Relaxed surfaces of Zr3GaO (Cmcm)

Miller indices refer to the conventional cell with roughly a = 3.5 Å, b = 11.2 Å, c = 8.8 Å. A slab's termination, or an adsorbate's site, needn't be the most stable one. Unless it was free, the lattice is the bulk crystal's, which may come from another functional.

A (130) slab (6 Ga, 6 O and 18 Zr atoms), relaxed in RPBE:
30
Lattice="7.721 0 0 0 8.8115 0 0 0 21.3689" pbc="T T F"
Ga 2.101 6.609 7.348
Zr 7.508 4.862 7.915
Zr 7.508 8.355 7.915
O 5.288 0.023 8.116
O 5.288 4.382 8.116
Zr 4.851 6.609 8.051
Ga 0.794 2.203 8.165
Zr 3.102 0.496 8.484
Zr 3.102 3.91 8.484
Zr 5.732 2.203 8.677
Ga 7.364 6.609 10.019
Zr 2.465 6.609 10.178
Zr 5.214 4.896 10.647
Zr 5.214 8.321 10.647
O 2.934 0 10.684
Zr 0.655 0.49 10.722
Zr 0.655 3.915 10.722
O 2.934 4.406 10.684
Zr 3.403 2.203 11.19
Ga 6.225 2.203 11.35
Zr 0.137 6.609 12.692
Zr 2.766 4.902 12.885
Zr 2.766 8.315 12.885
Ga 5.075 6.609 13.204
Zr 1.018 2.203 13.318
O 0.581 4.429 13.253
O 0.581 8.788 13.253
Zr 6.082 0.456 13.454
Zr 6.082 3.949 13.454
Ga 3.767 2.203 14.021

A (130) slab with N added as an adsorbate (6 Ga, 1 N, 6 O and 18 Zr atoms), relaxed in RPBE with the first 16 atoms held:
31
Lattice="7.721 0 0 0 8.8115 0 0 0 21.3689" pbc="T T F"
Ga 2.101 6.609 6.098
Zr 7.508 4.862 6.665
Zr 7.508 8.355 6.665
Zr 4.851 6.609 6.801
O 5.288 0.023 6.866
Ga 0.794 2.203 6.915
O 5.288 4.382 6.866
Zr 3.102 0.496 7.234
Zr 3.102 3.91 7.234
Zr 5.732 2.203 7.427
Ga 7.364 6.609 8.769
Zr 2.465 6.609 8.928
O 2.934 0 9.434
O 2.934 4.406 9.434
Zr 5.214 4.896 9.397
Zr 5.214 8.321 9.397
Zr 0.648 0.5 9.499
Zr 0.648 3.905 9.499
Zr 3.406 2.203 9.897
Ga 6.196 2.203 10.082
Zr 0.147 6.609 11.423
Zr 2.824 4.889 11.645
Zr 2.824 8.328 11.645
O 0.645 4.477 11.933
O 0.645 8.74 11.933
Ga 5.097 6.609 11.969
Zr 1 2.203 12.196
Zr 6.126 0.536 12.32
Zr 6.126 3.87 12.32
Ga 3.705 2.203 12.69
N 6.934 2.203 13.24

A (130) slab with N added as an adsorbate (6 Ga, 1 N, 6 O and 18 Zr atoms), relaxed in RPBE with the first 16 atoms held:
31
Lattice="7.721 0 0 0 8.8115 0 0 0 21.3689" pbc="T T F"
Ga 2.101 6.609 6.098
Zr 7.508 4.862 6.665
Zr 7.508 8.355 6.665
Zr 4.851 6.609 6.801
O 5.288 0.023 6.866
Ga 0.794 2.203 6.915
O 5.288 4.382 6.866
Zr 3.102 0.496 7.234
Zr 3.102 3.91 7.234
Zr 5.732 2.203 7.427
Ga 7.364 6.609 8.769
Zr 2.465 6.609 8.928
O 2.934 0 9.434
O 2.934 4.406 9.434
Zr 5.214 4.896 9.397
Zr 5.214 8.321 9.397
Zr 0.662 0.488 9.483
Zr 0.663 3.917 9.483
Zr 3.403 2.203 9.948
Ga 6.209 2.203 10.084
Zr 0.21 6.608 11.518
Zr 2.8 4.95 11.749
Zr 2.8 8.266 11.751
O 0.525 0.117 11.915
O 0.525 4.29 11.915
Ga 5.185 6.609 11.9
Zr 1.044 2.203 12.069
Zr 6.068 0.466 12.199
Zr 6.067 3.94 12.2
N 2.002 6.609 12.613
Ga 3.804 2.202 12.778

A (130) slab with H added as an adsorbate (6 Ga, 1 H, 6 O and 18 Zr atoms), relaxed in r2SCAN with the first 16 atoms held:
31
Lattice="7.6483 0 0 0 8.7114 0 0 0 21.3144" pbc="T T F"
Ga 2.062 6.534 6.113
Zr 7.426 4.81 6.643
Zr 7.426 8.257 6.643
Zr 4.777 6.534 6.773
O 5.222 0.008 6.897
Ga 0.768 2.178 6.929
O 5.222 4.348 6.897
Zr 3.054 0.502 7.221
Zr 3.054 3.854 7.221
Zr 5.677 2.178 7.436
Ga 7.274 6.534 8.736
Zr 2.413 6.534 8.894
O 2.894 0 9.407
O 2.894 4.356 9.407
Zr 5.152 4.838 9.361
Zr 5.152 8.229 9.361
Zr 0.64 0.488 9.456
Zr 0.64 3.867 9.456
Zr 3.404 2.178 9.898
Ga 6.165 2.178 10.062
Zr 0.108 6.534 11.384
Zr 2.754 4.837 11.597
Zr 2.754 8.23 11.597
O 0.579 4.382 11.915
Ga 5.017 6.534 11.883
O 0.579 8.685 11.915
Zr 0.999 2.178 12.097
Zr 6.01 0.472 12.182
Zr 6.01 3.884 12.182
Ga 3.684 2.178 12.672
H 6.849 2.178 13.145

A (130) slab with H added as an adsorbate (6 Ga, 1 H, 6 O and 18 Zr atoms), relaxed in r2SCAN with the first 16 atoms held:
31
Lattice="7.6483 0 0 0 8.7114 0 0 0 21.3144" pbc="T T F"
Ga 2.062 6.534 6.113
Zr 7.426 4.81 6.643
Zr 7.426 8.257 6.643
Zr 4.777 6.534 6.773
O 5.222 0.008 6.897
Ga 0.768 2.178 6.929
O 5.222 4.348 6.897
Zr 3.054 0.502 7.221
Zr 3.054 3.854 7.221
Zr 5.677 2.178 7.436
Ga 7.274 6.534 8.736
Zr 2.413 6.534 8.894
O 2.894 0 9.407
O 2.894 4.356 9.407
Zr 5.152 4.838 9.361
Zr 5.152 8.229 9.361
Zr 0.639 0.485 9.454
Zr 0.639 3.871 9.454
Zr 3.383 2.178 9.884
Ga 6.16 2.178 10.061
Zr 0.14 6.534 11.4
Zr 2.771 4.883 11.599
Zr 2.771 8.184 11.599
O 0.561 0.043 11.888
O 0.561 4.312 11.888
Ga 5.06 6.533 11.869
Zr 1.051 2.178 12.033
Zr 6.026 0.462 12.159
Zr 6.026 3.894 12.159
H 1.927 6.533 12.513
Ga 3.773 2.178 12.659

A (130) slab with N added as an adsorbate (6 Ga, 1 N, 6 O and 18 Zr atoms), relaxed in r2SCAN with the first 16 atoms held:
31
Lattice="7.6483 0 0 0 8.7114 0 0 0 21.3144" pbc="T T F"
Ga 2.062 6.534 6.113
Zr 7.426 4.81 6.643
Zr 7.426 8.257 6.643
Zr 4.777 6.534 6.773
O 5.222 0.008 6.897
Ga 0.768 2.178 6.929
O 5.222 4.348 6.897
Zr 3.054 0.502 7.221
Zr 3.054 3.854 7.221
Zr 5.677 2.178 7.436
Ga 7.274 6.534 8.736
Zr 2.413 6.534 8.894
O 2.894 0 9.407
O 2.894 4.356 9.407
Zr 5.152 4.838 9.361
Zr 5.152 8.229 9.361
Zr 0.627 0.498 9.476
Zr 0.627 3.858 9.476
Zr 3.376 2.178 9.885
Ga 6.127 2.178 10.057
Zr 0.122 6.534 11.366
Zr 2.783 4.846 11.6
Zr 2.783 8.221 11.6
O 0.622 4.402 11.855
Ga 5.042 6.534 11.891
O 0.622 8.665 11.855
Zr 0.998 2.178 12.172
Zr 6.037 0.536 12.283
Zr 6.037 3.82 12.282
Ga 3.664 2.178 12.633
N 6.879 2.178 13.192

A (130) slab with N added as an adsorbate (6 Ga, 1 N, 6 O and 18 Zr atoms), relaxed in r2SCAN with the first 16 atoms held:
31
Lattice="7.6483 0 0 0 8.7114 0 0 0 21.3144" pbc="T T F"
Ga 2.062 6.534 6.113
Zr 7.426 4.81 6.643
Zr 7.426 8.257 6.643
Zr 4.777 6.534 6.773
O 5.222 0.008 6.897
Ga 0.768 2.178 6.929
O 5.222 4.348 6.897
Zr 3.054 0.502 7.221
Zr 3.054 3.854 7.221
Zr 5.677 2.178 7.436
Ga 7.274 6.534 8.736
Zr 2.413 6.534 8.894
O 2.894 0 9.407
O 2.894 4.356 9.407
Zr 5.152 4.838 9.361
Zr 5.152 8.229 9.361
Zr 0.641 0.483 9.461
Zr 0.641 3.873 9.461
Zr 3.375 2.178 9.924
Ga 6.146 2.178 10.065
Zr 0.174 6.534 11.455
Zr 2.753 4.897 11.701
Zr 2.753 8.17 11.702
O 0.509 0.116 11.842
O 0.509 4.24 11.842
Ga 5.111 6.534 11.831
Zr 1.017 2.178 12.045
Zr 5.993 0.459 12.165
Zr 5.993 3.897 12.165
N 1.942 6.533 12.553
Ga 3.752 2.178 12.699

A (130) slab with N added as an adsorbate (8 Ga, 1 N, 8 O and 24 Zr atoms), relaxed in r2SCAN with the first 20 atoms held:
41
Lattice="7.6483 0 0 0 8.7114 0 0 0 23.858" pbc="T T F"
Ga 2.061 6.534 6.165
Zr 7.454 4.813 6.66
Zr 4.781 6.534 6.688
Zr 7.454 8.254 6.66
O 5.225 0.002 6.848
O 5.225 4.354 6.848
Ga 0.768 2.178 6.986
Zr 3.016 0.464 7.231
Zr 3.016 3.892 7.231
Zr 5.655 2.178 7.372
Ga 7.29 6.534 8.772
Zr 2.445 6.534 9.001
Zr 5.133 4.769 9.198
Zr 5.133 8.298 9.198
O 2.871 0.023 9.439
O 2.871 4.333 9.439
Zr 0.629 0.49 9.541
Zr 0.629 3.866 9.541
Zr 3.367 2.178 9.889
Ga 6.128 2.178 10.029
Ga 4.941 6.533 11.334
Zr 0.039 6.532 11.476
Zr 2.779 4.858 11.777
Zr 2.78 8.209 11.776
O 0.525 4.376 11.922
O 0.525 8.689 11.921
Zr 5.898 0.436 12.179
Zr 5.897 3.917 12.179
Zr 0.923 2.177 12.308
Ga 3.699 2.176 12.572
Zr 5.428 6.532 13.976
Zr 0.433 4.806 14.13
Zr 0.434 8.258 14.13
Ga 2.656 6.531 14.358
O 5.893 4.389 14.47
O 5.894 8.673 14.47
Zr 3.672 0.516 14.806
Zr 6.269 2.176 14.788
Zr 3.671 3.833 14.806
Ga 1.301 2.176 15.076
N 4.44 2.175 15.743

A (130) slab with N added as an adsorbate (8 Ga, 1 N, 8 O and 24 Zr atoms), relaxed in r2SCAN with the first 20 atoms held:
41
Lattice="7.6483 0 0 0 8.7114 0 0 0 23.858" pbc="T T F"
Ga 2.061 6.534 6.165
Zr 7.454 4.813 6.66
Zr 4.781 6.534 6.688
Zr 7.454 8.254 6.66
O 5.225 0.002 6.848
O 5.225 4.354 6.848
Ga 0.768 2.178 6.986
Zr 3.016 0.464 7.231
Zr 3.016 3.892 7.231
Zr 5.655 2.178 7.372
Ga 7.29 6.534 8.772
Zr 2.445 6.534 9.001
Zr 5.133 4.769 9.198
Zr 5.133 8.298 9.198
O 2.871 0.023 9.439
O 2.871 4.333 9.439
Zr 0.629 0.49 9.541
Zr 0.629 3.866 9.541
Zr 3.367 2.178 9.889
Ga 6.128 2.178 10.029
Ga 4.944 6.534 11.361
Zr 0.065 6.534 11.462
Zr 2.772 4.827 11.79
Zr 2.772 8.241 11.79
O 0.548 4.375 11.937
O 0.548 8.692 11.938
Zr 5.941 0.408 12.168
Zr 5.941 3.948 12.169
Zr 0.959 2.178 12.368
Ga 3.762 2.178 12.574
Zr 5.487 6.534 14.082
Zr 0.435 4.874 14.231
Ga 2.755 6.534 14.245
Zr 0.434 8.194 14.232
O 5.762 0.117 14.471
O 5.761 4.239 14.471
Zr 3.599 0.46 14.691
Zr 6.294 2.178 14.679
Zr 3.599 3.896 14.691
N 7.298 6.534 15.086
Ga 1.381 2.178 15.196

A (130) slab with H added as an adsorbate (6 Ga, 1 H, 6 O and 18 Zr atoms), relaxed in RPBE with the first 16 atoms held:
31
Lattice="7.721 0 0 0 8.8115 0 0 0 21.3689" pbc="T T F"
Ga 2.101 6.609 6.098
Zr 7.508 4.862 6.665
Zr 7.508 8.355 6.665
Zr 4.851 6.609 6.801
O 5.288 0.023 6.866
Ga 0.794 2.203 6.915
O 5.288 4.382 6.866
Zr 3.102 0.496 7.234
Zr 3.102 3.91 7.234
Zr 5.732 2.203 7.427
Ga 7.364 6.609 8.769
Zr 2.465 6.609 8.928
O 2.934 0 9.434
O 2.934 4.406 9.434
Zr 5.214 4.896 9.397
Zr 5.214 8.321 9.397
Zr 0.659 0.494 9.472
Zr 0.659 3.912 9.471
Zr 3.435 2.203 9.918
Ga 6.233 2.203 10.088
Zr 0.126 6.609 11.446
Zr 2.78 4.88 11.642
Zr 2.78 8.337 11.641
O 0.591 4.455 11.995
Ga 5.067 6.609 11.954
O 0.591 8.763 11.994
Zr 0.987 2.203 12.116
Zr 6.074 0.476 12.224
Zr 6.074 3.931 12.225
Ga 3.718 2.203 12.737
H 6.905 2.203 13.176

A (130) slab with H added as an adsorbate (6 Ga, 1 H, 6 O and 18 Zr atoms), relaxed in RPBE with the first 16 atoms held:
31
Lattice="7.721 0 0 0 8.8115 0 0 0 21.3689" pbc="T T F"
Ga 2.101 6.609 6.098
Zr 7.508 4.862 6.665
Zr 7.508 8.355 6.665
Zr 4.851 6.609 6.801
O 5.288 0.023 6.866
Ga 0.794 2.203 6.915
O 5.288 4.382 6.866
Zr 3.102 0.496 7.234
Zr 3.102 3.91 7.234
Zr 5.732 2.203 7.427
Ga 7.364 6.609 8.769
Zr 2.465 6.609 8.928
O 2.934 0 9.434
O 2.934 4.406 9.434
Zr 5.214 4.896 9.397
Zr 5.214 8.321 9.397
Zr 0.657 0.492 9.471
Zr 0.657 3.913 9.471
Zr 3.405 2.203 9.9
Ga 6.222 2.203 10.087
Zr 0.171 6.609 11.468
Zr 2.804 4.926 11.643
Zr 2.804 8.292 11.643
Ga 5.117 6.609 11.936
O 0.577 0.035 11.975
Zr 1.066 2.203 12.049
O 0.577 4.371 11.975
Zr 6.101 0.457 12.191
Zr 6.101 3.949 12.191
H 1.981 6.609 12.55
Ga 3.829 2.203 12.723

A (130) slab with OH added as an adsorbate (6 Ga, 1 H, 7 O and 18 Zr atoms), relaxed in RPBE with the first 16 atoms held:
32
Lattice="7.721 0 0 0 8.8115 0 0 0 21.3689" pbc="T T F"
Ga 2.101 6.609 6.098
Zr 7.508 4.862 6.665
Zr 7.508 8.355 6.665
Zr 4.851 6.609 6.801
O 5.288 0.023 6.866
Ga 0.794 2.203 6.915
O 5.288 4.382 6.866
Zr 3.102 0.496 7.234
Zr 3.102 3.91 7.234
Zr 5.732 2.203 7.427
Ga 7.364 6.609 8.769
Zr 2.465 6.609 8.928
O 2.934 0 9.434
O 2.934 4.406 9.434
Zr 5.214 4.896 9.397
Zr 5.214 8.321 9.397
Zr 0.665 0.493 9.469
Zr 0.665 3.913 9.469
Zr 3.446 2.203 9.922
Ga 6.243 2.203 10.091
Zr 0.128 6.609 11.447
Zr 2.792 4.863 11.648
Zr 2.792 8.355 11.647
Ga 5.074 6.609 11.949
O 0.599 4.466 11.987
O 0.599 8.752 11.987
Zr 0.978 2.203 12.13
Zr 6.038 0.491 12.226
Zr 6.038 3.915 12.226
Ga 3.653 2.203 12.736
O 6.988 2.202 13.573
H 6.931 2.202 14.541

A (130) slab with OH added as an adsorbate (6 Ga, 1 H, 7 O and 18 Zr atoms), relaxed in RPBE with the first 16 atoms held:
32
Lattice="7.721 0 0 0 8.8115 0 0 0 21.3689" pbc="T T F"
Ga 2.101 6.609 6.098
Zr 7.508 4.862 6.665
Zr 7.508 8.355 6.665
Zr 4.851 6.609 6.801
O 5.288 0.023 6.866
Ga 0.794 2.203 6.915
O 5.288 4.382 6.866
Zr 3.102 0.496 7.234
Zr 3.102 3.91 7.234
Zr 5.732 2.203 7.427
Ga 7.364 6.609 8.769
Zr 2.465 6.609 8.928
O 2.934 0 9.434
O 2.934 4.406 9.434
Zr 5.214 4.896 9.397
Zr 5.214 8.321 9.397
Zr 0.66 0.487 9.469
Zr 0.66 3.919 9.469
Zr 3.407 2.203 9.91
Ga 6.226 2.203 10.077
Zr 0.179 6.609 11.486
Zr 2.827 4.92 11.662
Zr 2.827 8.298 11.662
O 0.556 0.066 11.946
O 0.556 4.339 11.946
Ga 5.154 6.609 11.9
Zr 1.063 2.203 12.053
Zr 6.081 0.465 12.183
Zr 6.081 3.941 12.183
Ga 3.809 2.204 12.746
O 1.92 6.608 12.926
H 1.966 6.608 13.896

A (130) slab with CO added as an adsorbate (1 C, 8 Ga, 9 O and 24 Zr atoms), relaxed in r2SCAN with the first 20 atoms held:
42
Lattice="7.6483 0 0 0 8.7114 0 0 0 23.858" pbc="T T F"
Ga 2.061 6.534 6.165
Zr 7.454 4.813 6.66
Zr 4.781 6.534 6.688
Zr 7.454 8.254 6.66
O 5.225 0.002 6.848
O 5.225 4.354 6.848
Ga 0.768 2.178 6.986
Zr 3.016 0.464 7.231
Zr 3.016 3.892 7.231
Zr 5.655 2.178 7.372
Ga 7.29 6.534 8.772
Zr 2.445 6.534 9.001
Zr 5.133 4.769 9.198
Zr 5.133 8.298 9.198
O 2.871 0.023 9.439
O 2.871 4.333 9.439
Zr 0.629 0.49 9.541
Zr 0.629 3.866 9.541
Zr 3.367 2.178 9.889
Ga 6.128 2.178 10.029
Ga 4.936 6.533 11.308
Zr 0.046 6.532 11.484
Zr 2.785 4.826 11.773
Zr 2.779 8.23 11.75
O 0.523 4.364 11.94
O 0.519 8.696 11.933
Zr 5.904 0.431 12.17
Zr 5.899 3.926 12.165
Zr 0.963 2.174 12.338
Ga 3.743 2.185 12.594
Zr 5.402 6.517 13.947
Zr 0.384 4.775 14.142
Zr 0.367 8.291 14.143
Ga 2.585 6.515 14.263
O 5.847 4.398 14.468
O 5.841 8.641 14.481
Zr 3.603 0.408 14.746
Zr 6.127 2.176 14.831
Zr 3.614 3.969 14.775
Ga 1.245 2.147 15.156
C 4.059 2.009 15.981
O 4.577 3.034 16.567

A (130) slab with CO added as an adsorbate (1 C, 8 Ga, 9 O and 24 Zr atoms), relaxed in r2SCAN with the first 20 atoms held:
42
Lattice="7.6483 0 0 0 8.7114 0 0 0 23.858" pbc="T T F"
Ga 2.061 6.534 6.165
Zr 7.454 4.813 6.66
Zr 4.781 6.534 6.688
Zr 7.454 8.254 6.66
O 5.225 0.002 6.848
O 5.225 4.354 6.848
Ga 0.768 2.178 6.986
Zr 3.016 0.464 7.231
Zr 3.016 3.892 7.231
Zr 5.655 2.178 7.372
Ga 7.29 6.534 8.772
Zr 2.445 6.534 9.001
Zr 5.133 4.769 9.198
Zr 5.133 8.298 9.198
O 2.871 0.023 9.439
O 2.871 4.333 9.439
Zr 0.629 0.49 9.541
Zr 0.629 3.866 9.541
Zr 3.367 2.178 9.889
Ga 6.128 2.178 10.029
Ga 4.916 6.534 11.32
Zr 0.022 6.534 11.479
Zr 2.765 4.852 11.773
Zr 2.765 8.215 11.773
O 0.528 4.377 11.919
O 0.528 8.69 11.919
Zr 5.9 0.421 12.18
Zr 5.9 3.935 12.18
Zr 0.954 2.178 12.308
Ga 3.726 2.178 12.622
Zr 5.345 6.534 13.962
Zr 0.338 4.83 14.123
Zr 0.338 8.237 14.123
O 5.815 4.412 14.448
Ga 2.589 6.534 14.355
O 5.815 8.655 14.448
Zr 3.594 0.486 14.801
Zr 6.101 2.178 14.841
Zr 3.594 3.87 14.801
Ga 1.148 2.178 15.059
C 4.442 2.177 16.075
O 3.128 2.177 16.318
